Relaxed structures: P41212 Ti5Si4(001) on Fd-3m Si(111)

3 cells of Ti5Si4(001) on 10 of Si(111), with [100] along [1-21]; the film is strained by −0.4% and −4.2% in the plane and +1.2% along its normal. The learned potential PET-MAD placed the film on the substrate, for up to three pairs of terminations. DFT then relaxed up to 6 Å on each side of the interface, with the rest of the substrate held and the rest of the film rigid, and the same atoms of each slab alone.

The interface (10 H, 208 Si and 60 Ti atoms), relaxed in r2SCAN+rVV10:
278
Lattice="0 6.6516 0 -19.2015 0 0 0 0 51.2" pbc="T T F"
H -19.19 0.006 6.863
H -15.35 0.006 6.863
H -11.509 0.006 6.863
H -7.669 0.006 6.863
H -3.829 0.006 6.863
H -17.27 3.332 6.863
H -13.429 3.332 6.863
H -9.589 3.332 6.863
H -5.749 3.332 6.863
H -1.909 3.332 6.863
Si -19.193 0.004 8.357
Si -15.352 0.004 8.357
Si -11.512 0.004 8.357
Si -7.672 0.004 8.357
Si -3.832 0.004 8.357
Si -17.273 3.33 8.357
Si -13.432 3.33 8.357
Si -9.592 3.33 8.357
Si -5.752 3.33 8.357
Si -1.911 3.33 8.357
Si -17.274 1.111 9.113
Si -13.433 1.111 9.113
Si -9.593 1.111 9.113
Si -5.753 1.111 9.113
Si -1.913 1.111 9.113
Si -19.194 4.437 9.113
Si -15.354 4.437 9.113
Si -11.513 4.437 9.113
Si -7.673 4.437 9.113
Si -3.833 4.437 9.113
Si -17.272 1.112 11.462
Si -13.432 1.112 11.462
Si -9.591 1.112 11.462
Si -5.751 1.112 11.462
Si -1.911 1.112 11.462
Si -19.192 4.438 11.462
Si -15.352 4.438 11.462
Si -11.512 4.438 11.462
Si -7.671 4.438 11.462
Si -3.831 4.438 11.462
Si -19.192 2.22 12.241
Si -15.352 2.22 12.241
Si -11.511 2.22 12.241
Si -7.671 2.22 12.241
Si -3.831 2.22 12.241
Si -17.272 5.546 12.241
Si -13.431 5.546 12.241
Si -9.591 5.546 12.241
Si -5.751 5.546 12.241
Si -1.911 5.546 12.241
Si -15.361 2.217 14.588
Si -11.521 2.217 14.588
Si -7.681 2.217 14.588
Si -3.84 2.217 14.588
Si 0 2.217 14.588
Si -17.281 5.543 14.588
Si -13.441 5.543 14.588
Si -9.601 5.543 14.588
Si -5.76 5.543 14.588
Si -1.92 5.543 14.588
Si -15.361 0 15.372
Si -11.521 0 15.372
Si -7.681 0 15.372
Si -3.84 0 15.372
Si 0 0 15.372
Si -17.281 3.326 15.372
Si -13.441 3.326 15.372
Si -9.601 3.326 15.372
Si -5.76 3.326 15.372
Si -1.92 3.326 15.372
Si -15.361 0 17.724
Si -11.521 0 17.724
Si -7.681 0 17.724
Si -3.84 0 17.724
Si 0 0 17.724
Si -17.281 3.326 17.724
Si -13.441 3.326 17.724
Si -9.601 3.326 17.724
Si -5.76 3.326 17.724
Si -1.92 3.326 17.724
Si -17.281 1.109 18.508
Si -13.441 1.109 18.508
Si -9.601 1.109 18.508
Si -5.76 1.109 18.508
Si -1.92 1.109 18.508
Si -15.361 4.434 18.508
Si -11.521 4.434 18.508
Si -7.681 4.434 18.508
Si -3.84 4.434 18.508
Si 0 4.434 18.508
Si -17.281 1.109 20.859
Si -13.441 1.109 20.859
Si -9.601 1.109 20.859
Si -5.76 1.109 20.859
Si -1.92 1.109 20.859
Si -15.361 4.434 20.859
Si -11.521 4.434 20.859
Si -7.681 4.434 20.859
Si -3.84 4.434 20.859
Si 0 4.434 20.859
Si -15.361 2.217 21.643
Si -11.521 2.217 21.643
Si -7.681 2.217 21.643
Si -3.84 2.217 21.643
Si 0 2.217 21.643
Si -17.281 5.543 21.643
Si -13.441 5.543 21.643
Si -9.601 5.543 21.643
Si -5.76 5.543 21.643
Si -1.92 5.543 21.643
Si -15.361 2.217 23.995
Si -11.521 2.217 23.995
Si -7.681 2.217 23.995
Si -3.84 2.217 23.995
Si 0 2.217 23.995
Si -17.281 5.543 23.995
Si -13.441 5.543 23.995
Si -9.601 5.543 23.995
Si -5.76 5.543 23.995
Si -1.92 5.543 23.995
Si -15.361 0 24.779
Si -11.521 0 24.779
Si -7.681 0 24.779
Si -3.84 0 24.779
Si 0 0 24.779
Si -17.281 3.326 24.779
Si -13.441 3.326 24.779
Si -9.601 3.326 24.779
Si -5.76 3.326 24.779
Si -1.92 3.326 24.779
Si -15.364 0.021 27.119
Si -17.301 3.323 27.109
Si -13.415 3.289 27.134
Si -5.773 3.341 27.111
Si -1.922 3.311 27.125
Si -19.198 6.638 27.136
Si -7.695 6.628 27.127
Si -3.842 6.616 27.112
Si -9.617 3.353 27.171
Si -11.546 6.625 27.178
Si -5.765 1.107 27.792
Si -15.349 4.429 27.767
Si -17.29 1.125 27.908
Si -9.6 1.115 27.901
Si -1.933 1.082 27.892
Si -3.843 4.402 27.901
Si -0.012 4.418 27.919
Si -13.461 1.085 28
Si -11.554 4.418 28.036
Si -7.673 4.433 27.97
Si -5.667 1.102 30.101
Si -15.261 4.557 30.064
Si -1.986 1.012 30.233
Si -9.548 1.129 30.241
Si -3.803 4.419 30.248
Si -17.249 1.142 30.272
Si -0.04 4.397 30.265
Si -13.382 1.093 30.396
Si -11.593 4.412 30.448
Si -7.614 4.419 30.362
Si -17.235 5.501 30.833
Si -15.332 2.445 30.949
Si -5.691 5.626 31.015
Si -0.05 2.133 31.094
Si -7.496 2.173 31.054
Si -3.892 2.22 31.121
Si -9.571 5.528 31.109
Si -1.934 5.452 31.235
Si -11.48 2.169 31.367
Si -13.556 5.518 31.404
Ti -15.048 0.906 32.828
Ti -9.223 1.03 32.776
Ti -2.307 1.071 32.813
Si -4.319 5.792 32.935
Si -11.053 5.72 33.034
Si -17.339 5.822 33.087
Ti -5.633 1.179 33.207
Si -13.355 3.031 33.203
Si -0.586 3.124 33.194
Si -7.251 2.989 33.303
Ti -15.262 4.474 33.375
Ti -2.46 4.502 33.695
Ti -8.941 4.612 33.749
Ti -12.022 1.168 33.787
Ti -18.446 1.199 33.867
Si -16.458 2.46 34.398
Si -3.817 2.461 34.415
Si -7.507 6.486 34.373
Si -10.153 2.543 34.516
Si -13.873 6.27 34.538
Si -1.094 6.37 34.529
Ti -5.718 4.41 34.86
Ti -18.485 4.402 34.984
Ti -12.048 4.403 34.997
Ti -3.554 6.633 35.247
Ti -16.329 6.619 35.282
Ti -9.947 6.646 35.295
Ti -14.256 2.056 35.734
Ti -1.498 2.11 35.708
Ti -7.886 2.107 35.755
Si -16.107 4.138 35.999
Si -3.394 4.138 36.044
Si -5.956 0.217 36.109
Si -9.753 4.166 36.124
Si -12.342 0.174 36.238
Si -18.756 0.187 36.258
Ti -17.402 2.13 36.775
Ti -11.015 2.11 36.847
Ti -4.63 2.104 36.814
Ti -7.834 5.48 36.806
Ti -14.254 5.444 36.898
Ti -1.474 5.423 36.864
Si -12.946 3.488 37.433
Si -6.548 3.514 37.421
Si -0.141 3.486 37.429
Si -15.525 0.797 37.599
Si -9.114 0.797 37.606
Si -2.724 0.792 37.591
Ti -17.431 5.432 37.921
Ti -4.666 5.465 37.903
Ti -11.059 5.467 37.978
Ti -15.349 3.299 38.368
Ti -8.948 3.299 38.368
Ti -2.548 3.299 38.368
Ti -13.233 1.153 38.77
Ti -6.833 1.153 38.77
Ti -0.432 1.153 38.77
Si -17.741 3.107 39.147
Si -11.34 3.107 39.147
Si -4.94 3.107 39.147
Si -15.162 5.82 39.306
Si -8.762 5.82 39.306
Si -2.361 5.82 39.306
Ti -16.498 1.146 39.913
Ti -10.098 1.146 39.913
Ti -3.697 1.146 39.913
Ti -13.303 4.411 39.852
Ti -6.902 4.411 39.852
Ti -0.502 4.411 39.852
Si -18.367 6.395 40.503
Si -11.967 6.395 40.503
Si -5.566 6.395 40.503
Si -14.517 2.439 40.655
Si -8.116 2.439 40.655
Si -1.716 2.439 40.655
Ti -16.451 4.397 41.012
Ti -10.05 4.397 41.012
Ti -3.65 4.397 41.012
Ti -18.54 2.241 41.454
Ti -12.14 2.241 41.454
Ti -5.739 2.241 41.454
Ti -14.223 0.082 41.933
Ti -7.823 0.082 41.933
Ti -1.422 0.082 41.933
Si -18.785 4.771 42.175
Si -12.385 4.771 42.175
Si -5.984 4.771 42.175
Si -16.131 2.041 42.289
Si -9.73 2.041 42.289
Si -3.33 2.041 42.289
Ti -17.408 0.056 42.915
Ti -11.008 0.056 42.915
Ti -4.607 0.056 42.915
Ti -14.167 3.345 43.049
Ti -7.766 3.345 43.049
Ti -1.366 3.345 43.049
Si -15.594 5.239 43.638
Si -9.193 5.239 43.638
Si -2.792 5.239 43.638
Ti -17.49 3.474 43.815
Ti -11.089 3.474 43.815
Ti -4.689 3.474 43.815
Si -12.801 1.445 43.943
Si -6.401 1.445 43.943
Si 0 1.445 43.943
Ti -13.164 5.615 44.409
Ti -6.763 5.615 44.409
Ti -0.363 5.615 44.409

The strained slab of P41212 Ti5Si4(001) alone (48 Si and 60 Ti atoms), relaxed in r2SCAN+rVV10:
108
Lattice="0 6.6516 0 -19.2015 0 0 0 0 25.6" pbc="T T F"
Si -17.012 5.902 6.927
Si -10.611 5.901 6.927
Si -4.21 5.901 6.927
Ti -15.194 1.066 7.078
Ti -8.793 1.066 7.078
Ti -2.393 1.066 7.078
Si -13.447 2.91 7.344
Si -7.046 2.91 7.344
Si -0.646 2.91 7.344
Ti -18.373 1.06 7.914
Ti -11.973 1.06 7.914
Ti -5.572 1.06 7.914
Ti -15.219 4.494 7.853
Ti -8.819 4.494 7.853
Ti -2.418 4.494 7.853
Si -16.529 2.49 8.614
Si -10.129 2.49 8.614
Si -3.728 2.49 8.614
Si -13.877 6.356 8.7
Si -7.477 6.356 8.7
Si -1.076 6.356 8.7
Ti -18.416 4.471 8.909
Ti -12.015 4.471 8.909
Ti -5.615 4.471 8.909
Ti -16.316 6.624 9.452
Ti -9.915 6.624 9.452
Ti -3.515 6.624 9.452
Ti -14.254 2.075 9.93
Ti -7.853 2.075 9.93
Ti -1.452 2.075 9.93
Si -16.157 4.139 10.227
Si -9.757 4.139 10.227
Si -3.356 4.139 10.227
Si -18.722 0.147 10.372
Si -12.322 0.147 10.372
Si -5.921 0.147 10.372
Ti -17.414 2.093 10.979
Ti -11.014 2.093 10.979
Ti -4.613 2.093 10.979
Ti -14.248 5.424 11.046
Ti -7.847 5.424 11.046
Ti -1.447 5.424 11.046
Si -12.921 3.489 11.594
Si -6.52 3.489 11.594
Si -0.12 3.489 11.594
Si -15.514 0.779 11.771
Si -9.114 0.779 11.771
Si -2.713 0.779 11.771
Ti -17.433 5.444 12.122
Ti -11.033 5.444 12.122
Ti -4.632 5.444 12.122
Ti -15.337 3.284 12.541
Ti -8.937 3.284 12.541
Ti -2.536 3.284 12.541
Ti -13.222 1.138 12.943
Ti -6.821 1.138 12.943
Ti -0.42 1.138 12.943
Si -17.729 3.092 13.319
Si -11.329 3.092 13.319
Si -4.928 3.092 13.319
Si -15.15 5.806 13.479
Si -8.75 5.806 13.479
Si -2.349 5.806 13.479
Ti -13.291 4.396 14.024
Ti -6.891 4.396 14.024
Ti -0.49 4.396 14.024
Ti -16.486 1.131 14.086
Ti -10.086 1.131 14.086
Ti -3.685 1.131 14.086
Si -18.356 6.38 14.676
Si -11.955 6.38 14.676
Si -5.555 6.38 14.676
Si -14.505 2.424 14.828
Si -8.104 2.424 14.828
Si -1.704 2.424 14.828
Ti -16.439 4.382 15.185
Ti -10.039 4.382 15.185
Ti -3.638 4.382 15.185
Ti -18.529 2.226 15.626
Ti -12.128 2.226 15.626
Ti -5.728 2.226 15.626
Ti -14.212 0.067 16.106
Ti -7.811 0.067 16.106
Ti -1.411 0.067 16.106
Si -18.773 4.756 16.348
Si -12.373 4.756 16.348
Si -5.973 4.756 16.348
Si -16.119 2.027 16.462
Si -9.719 2.027 16.462
Si -3.318 2.027 16.462
Ti -17.396 0.041 17.088
Ti -10.996 0.041 17.088
Ti -4.595 0.041 17.088
Ti -14.155 3.33 17.222
Ti -7.755 3.33 17.222
Ti -1.354 3.33 17.222
Si -15.582 5.224 17.811
Si -9.181 5.224 17.811
Si -2.781 5.224 17.811
Ti -17.478 3.46 17.988
Ti -11.078 3.46 17.988
Ti -4.677 3.46 17.988
Si -19.19 1.43 18.116
Si -12.79 1.43 18.116
Si -6.389 1.43 18.116
Ti -13.152 5.6 18.582
Ti -6.752 5.6 18.582
Ti -0.351 5.6 18.582
